Relaxed structures: Pm-3m YZn(110) on Fd-3m C(110)

3 cells of YZn(110) on 6 of C(110), with [1-1-1] along [1-1-1]; the film is strained by +0.2% and +0.2% in the plane and −0.1% along its normal. The learned potential PET-MAD placed the film on the substrate, for up to three pairs of terminations. DFT then relaxed up to 6 Å on each side of the interface, with the rest of the substrate held and the rest of the film rigid, and the same atoms of each slab alone.

The interface (132 C, 12 H, 15 Y and 15 Zn atoms), relaxed in r2SCAN+rVV10:
174
Lattice="5.0329 3.5588 0 -5.0329 7.1176 0 0 0 38.4" pbc="T T F"
H -0.001 1.197 6.526
H -1.259 3.25 6.526
H 1.258 3.25 6.526
H 3.774 3.25 6.526
H -2.518 4.755 6.526
H -0.001 4.755 6.526
H 2.515 4.755 6.526
H -3.775 6.809 6.526
H -1.259 6.809 6.526
H 1.258 6.809 6.526
H -2.518 8.314 6.526
H -0.001 8.314 6.526
C 0 1.797 7.437
C 2.516 1.797 7.437
C -1.258 2.65 7.437
C 1.258 2.65 7.437
C -2.517 5.356 7.437
C 0 5.356 7.437
C 2.516 5.356 7.437
C -3.775 6.209 7.437
C -1.258 6.209 7.437
C 1.258 6.209 7.437
C 0 8.915 7.437
C -1.258 9.768 7.437
C 0 0.886 8.666
C -1.259 3.561 8.665
C 1.258 3.561 8.665
C 3.774 3.561 8.665
C -2.517 4.444 8.666
C 0 4.444 8.666
C 2.516 4.444 8.666
C -3.775 7.12 8.665
C -1.259 7.12 8.665
C 1.258 7.12 8.665
C -2.517 8.003 8.666
C 0 8.003 8.666
C 0 1.778 9.922
C -1.259 2.669 9.921
C 1.258 2.669 9.921
C 3.774 2.669 9.921
C -2.516 5.337 9.922
C 0 5.337 9.922
C 2.517 5.337 9.922
C -3.775 6.227 9.921
C -1.259 6.228 9.921
C 1.258 6.228 9.921
C -2.516 8.896 9.922
C 0 8.896 9.922
C 0 0.89 11.176
C -1.258 3.559 11.176
C 1.258 3.559 11.176
C 3.775 3.559 11.176
C -2.517 4.449 11.176
C 0 4.449 11.176
C 2.517 4.448 11.176
C -3.775 7.118 11.176
C -1.258 7.118 11.176
C 1.258 7.118 11.176
C -2.517 8.007 11.176
C 0 8.007 11.176
C 0 1.779 12.434
C 2.516 1.779 12.434
C -1.258 2.669 12.434
C 1.258 2.669 12.434
C 3.775 2.669 12.434
C -2.517 5.338 12.434
C 0 5.338 12.434
C 2.517 5.338 12.434
C -3.775 6.228 12.434
C -1.258 6.228 12.434
C 1.258 6.228 12.434
C 0 8.897 12.434
C 0 0.89 13.693
C -1.258 3.559 13.693
C 1.258 3.559 13.693
C 3.775 3.559 13.693
C -2.517 4.449 13.693
C 0 4.449 13.693
C 2.517 4.448 13.693
C -3.775 7.118 13.693
C -1.258 7.118 13.693
C 1.258 7.118 13.693
C -2.517 8.007 13.693
C 0 8.007 13.693
C 0 1.779 14.951
C 2.516 1.779 14.951
C -1.258 2.669 14.951
C 1.258 2.669 14.951
C 3.775 2.669 14.951
C -2.517 5.338 14.951
C 0 5.338 14.951
C 2.517 5.338 14.951
C -3.775 6.228 14.951
C -1.258 6.228 14.951
C 1.258 6.228 14.951
C 0 8.897 14.951
C 0 0.89 16.209
C -1.258 3.559 16.209
C 1.258 3.559 16.209
C 3.775 3.559 16.209
C -2.517 4.449 16.209
C 0 4.449 16.209
C 2.517 4.448 16.209
C -3.775 7.118 16.209
C -1.258 7.118 16.209
C 1.258 7.118 16.209
C -2.517 8.007 16.209
C 0 8.007 16.209
C 0.002 1.779 17.472
C 2.514 1.782 17.456
C -1.257 2.663 17.467
C 1.258 2.668 17.471
C -2.511 5.345 17.467
C 0.002 5.338 17.471
C 2.516 5.34 17.473
C -3.774 6.223 17.47
C -1.254 6.226 17.468
C 1.258 6.225 17.46
C 0.003 8.902 17.463
C -1.256 9.782 17.468
C 0.006 0.882 18.745
C -1.253 3.575 18.735
C 1.26 3.572 18.747
C 3.779 3.573 18.745
C -2.51 4.443 18.734
C 2.52 4.432 18.737
C -3.771 7.128 18.727
C -1.253 7.14 18.724
C 1.262 7.131 18.712
C -2.516 7.991 18.712
C 0.002 7.987 18.715
C -0.002 4.43 18.751
C 2.513 1.814 19.875
C -1.278 2.643 19.926
C -2.505 5.417 19.927
C -0.004 5.399 19.927
C -1.262 6.219 19.95
C 1.25 6.174 19.894
C 0.006 8.894 19.942
C -1.251 9.718 19.935
C 0.005 1.811 19.974
C 1.288 2.64 19.965
C 2.51 5.407 19.965
C -3.778 6.169 19.973
Zn -4.7 7.247 21.509
Zn 2.559 4.114 21.573
Y 1.619 7.567 21.697
Zn -0.82 5.644 21.923
Y -1.693 8.385 21.928
Y -0.088 2.888 22.044
Zn 1.553 2.071 24.427
Y 4.008 3.863 24.363
Y 0.718 5.137 24.403
Y -2.762 6.181 24.355
Zn -0.166 7.987 24.448
Zn -1.829 3.313 24.5
Y -0.158 2.665 26.895
Zn 2.358 4.444 26.895
Zn -0.997 5.631 26.895
Zn -4.352 6.817 26.895
Y 1.519 7.41 26.895
Y -1.836 8.596 26.895
Zn 1.522 2.072 29.432
Zn -1.833 3.259 29.432
Y 4.038 3.848 29.382
Y 0.683 5.034 29.382
Y -2.673 6.22 29.382
Zn -0.155 8.004 29.432
Zn 2.356 4.439 31.822
Zn -1 5.625 31.822
Zn -4.355 6.812 31.822
Y -0.161 2.662 31.873
Y 1.516 7.407 31.873
Y -1.839 8.594 31.873

The strained slab of Pm-3m YZn(110) alone (15 Y and 15 Zn atoms), relaxed in r2SCAN+rVV10:
30
Lattice="5.0329 3.5588 0 -5.0329 7.1176 0 0 0 23.04" pbc="T T F"
Y -0.048 2.742 6.531
Y 1.631 7.477 6.536
Y -1.725 8.666 6.535
Zn 2.469 4.509 6.609
Zn -0.891 5.699 6.611
Zn -4.239 6.886 6.606
Zn 1.633 2.143 8.975
Zn -1.719 3.329 8.977
Y 4.149 3.921 9.046
Zn -0.043 8.076 8.975
Y 0.794 5.107 9.053
Y -2.562 6.291 9.053
Y -0.046 2.735 11.531
Zn 2.471 4.515 11.531
Zn -0.885 5.701 11.531
Zn -4.24 6.887 11.531
Y 1.632 7.48 11.531
Y -1.724 8.667 11.531
Y 4.15 3.918 14.018
Y 0.795 5.104 14.018
Y -2.56 6.291 14.018
Zn 1.635 2.143 14.068
Zn -1.721 3.329 14.068
Zn -0.043 8.074 14.068
Y -0.049 2.733 16.509
Zn 2.468 4.509 16.459
Zn -0.887 5.696 16.459
Zn -4.243 6.882 16.459
Y 1.629 7.478 16.509
Y -1.726 8.664 16.509
